Relaxed structures: Fm-3m TaN(100) on I4/mmm WSi2(001)

1 cell of TaN(100) on 1 of WSi2(001), with [01-1] along [100]; the film is strained by +3.2% and +3.2% in the plane and −1.1% along its normal. The learned potential PET-MAD placed the film on the substrate, for up to three pairs of terminations. DFT then relaxed up to 6 Å on each side of the interface, with the rest of the substrate held and the rest of the film rigid, and the same atoms of each slab alone.

The interface (6 N, 6 Si, 6 Ta and 3 W atoms), relaxed in r2SCAN+rVV10:
21
Lattice="3.2036 0 0 0 3.2036 0 0 0 38.4" pbc="T T F"
Si 1.607 1.6 7.682
W 0.003 3.203 8.959
Si 1.605 1.6 10.209
Si 0.001 3.203 11.514
W 1.602 1.602 12.804
Si 0.001 0 14.1
Si 1.603 1.602 15.411
W 0.008 3.203 16.732
Si 1.597 1.602 17.921
N 1.632 1.6 19.708
Ta 0.037 3.202 19.909
Ta 1.164 1.611 21.891
N 2.785 0.007 22.122
N 1.326 1.602 24.081
Ta 2.984 0 24.278
Ta 0.91 1.61 26.312
N 2.485 0.013 26.363
N 1.215 1.63 28.447
Ta 2.808 0.018 28.567
Ta 0.99 1.574 30.51
N 2.613 3.184 30.816

The strained slab of Fm-3m TaN(100) alone (6 N and 6 Ta atoms), relaxed in r2SCAN+rVV10:
12
Lattice="3.2036 0 0 0 3.2036 0 0 0 25.6" pbc="T T F"
N 1.558 1.587 7.197
Ta 3.193 3.18 7.527
Ta 1.313 1.619 9.458
N 2.897 0.019 9.617
N 1.514 1.597 11.642
Ta 3.151 3.2 11.813
Ta 1.116 1.599 13.844
N 2.69 0.002 13.895
N 1.421 1.619 15.978
Ta 3.013 0.006 16.099
Ta 1.196 1.562 18.041
N 2.819 3.172 18.347
